Relaxed structures: Cmc21 MoP2(111) on R3m GeTe(11-20)

3 cells of MoP2(111) on 4 of GeTe(11-20), with [11-2] along [1-102]; the film is strained by +4.2% and −2.2% in the plane and +0.1% along its normal. The learned potential PET-MAD placed the film on the substrate, for up to three pairs of terminations. DFT then relaxed up to 6 Å on each side of the interface, with the rest of the substrate held and the rest of the film rigid, and the same atoms of each slab alone.

The interface (44 Ge, 30 Mo, 60 P and 44 Te atoms), relaxed in r2SCAN+rVV10:
178
Lattice="4.6005 6.0019 0 -12.6775 6.0019 0 0 0 48" pbc="T T F"
Te -4.534 2.761 6.679
Te -0.215 2.761 6.679
Te -8.573 8.762 6.679
Te -4.253 8.762 6.679
Ge -8.658 6.07 6.949
Ge -4.338 6.07 6.949
Ge -0.019 6.07 6.949
Ge 4.301 6.07 6.949
Ge -2.24 2.937 8.56
Ge 2.08 2.937 8.56
Ge -6.278 8.939 8.56
Ge -1.959 8.939 8.56
Te -10.875 5.783 8.753
Te -6.555 5.783 8.753
Te -2.236 5.783 8.753
Te 2.084 5.783 8.753
Te -4.497 2.794 10.946
Te -0.178 2.795 10.946
Te -8.536 8.796 10.946
Te -4.216 8.796 10.946
Ge -0.087 0.078 11.025
Ge -8.445 6.08 11.025
Ge -4.125 6.08 11.025
Ge 0.194 6.08 11.025
Ge -2.038 2.988 13.01
Ge 2.281 2.988 13.01
Te -10.825 5.795 13.01
Te -6.506 5.795 13.01
Te -2.186 5.795 13.01
Te 2.133 5.795 13.01
Ge -6.077 8.99 13.01
Ge -1.757 8.99 13.01
Te -4.487 2.794 15.098
Te -0.167 2.794 15.098
Ge -8.377 5.989 15.098
Ge -4.057 5.989 15.098
Ge 0.262 5.989 15.098
Ge 4.582 5.989 15.098
Te -8.525 8.796 15.098
Te -4.206 8.796 15.098
Ge -2.038 2.988 17.186
Ge 2.281 2.988 17.186
Te -10.825 5.795 17.186
Te -6.506 5.795 17.186
Te -2.186 5.795 17.186
Te 2.133 5.795 17.186
Ge -6.077 8.99 17.186
Ge -1.757 8.99 17.186
Te -4.487 2.794 19.275
Te -0.167 2.794 19.275
Ge -8.377 5.989 19.275
Ge -4.057 5.989 19.275
Ge 0.262 5.989 19.275
Ge 4.582 5.989 19.275
Te -8.525 8.796 19.275
Te -4.206 8.796 19.275
Ge -2.038 2.988 21.363
Ge 2.281 2.988 21.363
Te -10.825 5.795 21.363
Te -6.506 5.795 21.363
Te -2.186 5.795 21.363
Te 2.133 5.795 21.363
Ge -6.077 8.99 21.363
Ge -1.757 8.99 21.363
Ge -8.444 5.937 23.419
Te -8.532 8.791 23.429
Te -4.157 8.804 23.374
Te -0.245 2.807 23.548
Ge -4.098 5.918 23.489
Te -4.443 2.8 23.627
Ge 0.317 5.938 23.608
Ge 4.33 5.963 23.632
Ge -6.232 9.029 25.187
Te -6.413 5.813 25.441
Ge -2.217 3.033 25.506
Te -10.88 5.78 25.539
Ge 2.206 3.022 25.584
Te -2.247 5.8 25.562
Te 2.226 5.795 25.599
Ge -1.942 9.059 25.585
Te -8.343 8.618 27.441
Te -4.39 8.928 27.488
Ge -8.346 5.709 27.631
Ge -4.292 5.936 27.602
Te -4.959 2.864 27.909
Te 0.34 3.044 27.983
Ge -0.203 5.763 28.082
Ge -7.188 11.095 28.209
P -2.411 2.686 29.747
P -1.893 5.779 29.828
P 3.76 5.782 29.789
P -9.377 8.704 29.765
Mo -4.014 4.63 29.875
Mo 1.684 4.609 29.928
P -7.711 5.796 29.925
P -3.583 8.624 29.878
Mo -5.215 10.6 29.876
P -10.646 6.96 30.067
P -4.973 6.998 30.123
P 0.943 6.99 30.14
Mo -0.175 2.093 30.644
Mo -1.306 8.113 30.619
Mo -7.143 8.088 30.687
P -6.179 4.55 30.912
P -7.394 10.533 30.934
P -0.47 4.556 30.994
P -3.33 4.265 32.204
P 2.402 4.261 32.216
P -4.534 10.259 32.224
Mo -10.775 6.203 32.396
Mo -5.007 6.18 32.411
Mo 0.752 6.194 32.427
P -1.674 1.374 32.461
P -8.6 7.38 32.495
P -2.813 7.376 32.461
P -4.652 2.616 32.669
P 1.097 2.607 32.682
P -5.841 8.596 32.678
Mo -6.863 3.694 33.201
Mo -1.1 3.687 33.222
Mo -8.029 9.703 33.215
P -0.249 0.18 33.602
P -7.164 6.175 33.608
P -1.403 6.181 33.612
P -10.034 5.846 34.784
P -4.274 5.846 34.784
P 1.485 5.846 34.784
Mo 0.994 1.794 35.003
Mo -5.924 7.796 35.003
Mo -0.165 7.796 35.003
P -2.62 2.984 35.056
P -9.538 8.986 35.056
P -3.779 8.986 35.056
P -5.604 4.219 35.256
P 0.155 4.219 35.256
P -6.763 10.221 35.256
Mo -7.809 5.299 35.814
Mo -2.05 5.299 35.814
Mo 3.709 5.299 35.814
P -1.166 1.805 36.182
P -8.084 7.807 36.182
P -2.325 7.807 36.182
P -10.984 7.505 37.394
P -5.224 7.505 37.394
P 0.535 7.505 37.394
Mo -5.725 3.421 37.591
Mo 0.034 3.421 37.591
P -9.352 4.639 37.624
P -3.593 4.639 37.624
P 2.166 4.639 37.624
Mo -6.884 9.423 37.591
P -12.299 5.858 37.863
P -6.539 5.858 37.863
P -0.78 5.858 37.863
Mo -1.841 0.915 38.384
Mo -8.759 6.917 38.384
Mo -3 6.917 38.384
P -2.153 3.41 38.711
P -9.072 9.412 38.711
P -3.312 9.412 38.711
P -5.051 3.099 40.074
P 0.709 3.099 40.074
Mo -6.676 5.091 40.1
Mo -0.916 5.091 40.1
P -6.209 9.101 40.074
Mo -7.835 11.093 40.1
P -0.608 1.381 40.498
P -10.285 6.287 40.484
P -4.526 6.287 40.484
P 1.233 6.287 40.484
P -7.526 7.383 40.498
P -1.767 7.383 40.498
Mo -2.742 2.654 40.777
Mo -9.661 8.656 40.777
Mo -3.901 8.656 40.777
P -8.747 4.913 41.313
P -2.988 4.913 41.313
P 2.771 4.913 41.313

The strained slab of Cmc21 MoP2(111) alone (30 Mo and 60 P atoms), relaxed in r2SCAN+rVV10:
90
Lattice="4.6005 6.0019 0 -12.6775 6.0019 0 0 0 25.6" pbc="T T F"
P -2.374 2.624 6.957
P -9.292 8.626 6.957
P -3.533 8.626 6.957
P -10.628 6.923 7.242
P -4.868 6.923 7.242
P 0.891 6.923 7.242
Mo -9.687 4.586 7.26
Mo -3.928 4.586 7.26
Mo 1.831 4.586 7.26
P -7.747 5.809 7.282
P -1.988 5.809 7.282
P 3.771 5.809 7.282
Mo -0.18 2.074 7.941
Mo -7.098 8.076 7.941
Mo -1.339 8.076 7.941
P -6.158 4.519 8.131
P -0.398 4.519 8.131
P -7.316 10.521 8.131
P -3.326 4.274 9.507
P 2.433 4.274 9.507
P -4.485 10.276 9.507
P -1.683 1.407 9.741
Mo -10.778 6.219 9.678
Mo -5.019 6.219 9.678
Mo 0.741 6.219 9.678
P -8.601 7.409 9.741
P -2.841 7.409 9.741
P -4.628 2.605 9.948
P 1.131 2.605 9.948
P -5.787 8.607 9.948
Mo -6.834 3.707 10.498
Mo -1.074 3.707 10.498
Mo -7.992 9.709 10.498
P -0.243 0.185 10.859
P -7.161 6.187 10.859
P -1.402 6.187 10.859
P -10.021 5.847 12.054
P -4.262 5.847 12.054
P 1.497 5.847 12.054
Mo 1.006 1.795 12.273
P -2.608 2.985 12.326
Mo -5.912 7.797 12.273
Mo -0.152 7.797 12.273
P -9.526 8.987 12.326
P -3.767 8.987 12.326
P -5.592 4.22 12.526
P 0.167 4.22 12.526
P -6.751 10.222 12.526
Mo -7.797 5.3 13.084
Mo -2.038 5.3 13.084
Mo 3.722 5.3 13.084
P -1.154 1.806 13.452
P -8.072 7.808 13.452
P -2.313 7.808 13.452
P -10.971 7.506 14.664
P -5.212 7.506 14.664
P 0.547 7.506 14.664
Mo -5.713 3.422 14.861
Mo 0.047 3.422 14.861
P -9.34 4.64 14.895
P -3.581 4.64 14.895
P 2.179 4.64 14.895
Mo -6.871 9.424 14.861
P -12.286 5.859 15.133
P -6.527 5.859 15.133
P -0.768 5.859 15.133
Mo -1.829 0.916 15.654
Mo -8.747 6.918 15.654
Mo -2.988 6.918 15.654
P -2.141 3.411 15.981
P -9.059 9.413 15.981
P -3.3 9.413 15.981
P -5.038 3.1 17.344
P 0.721 3.1 17.344
P -6.197 9.102 17.344
Mo -6.663 5.092 17.37
Mo -0.904 5.092 17.37
Mo -7.822 11.094 17.37
P -0.596 1.382 17.768
P -10.273 6.288 17.754
P -4.514 6.288 17.754
P 1.246 6.288 17.754
P -7.514 7.384 17.768
P -1.754 7.384 17.768
Mo -2.73 2.655 18.047
Mo -9.648 8.657 18.047
Mo -3.889 8.657 18.047
P -8.735 4.914 18.583
P -2.976 4.915 18.583
P 2.784 4.914 18.583
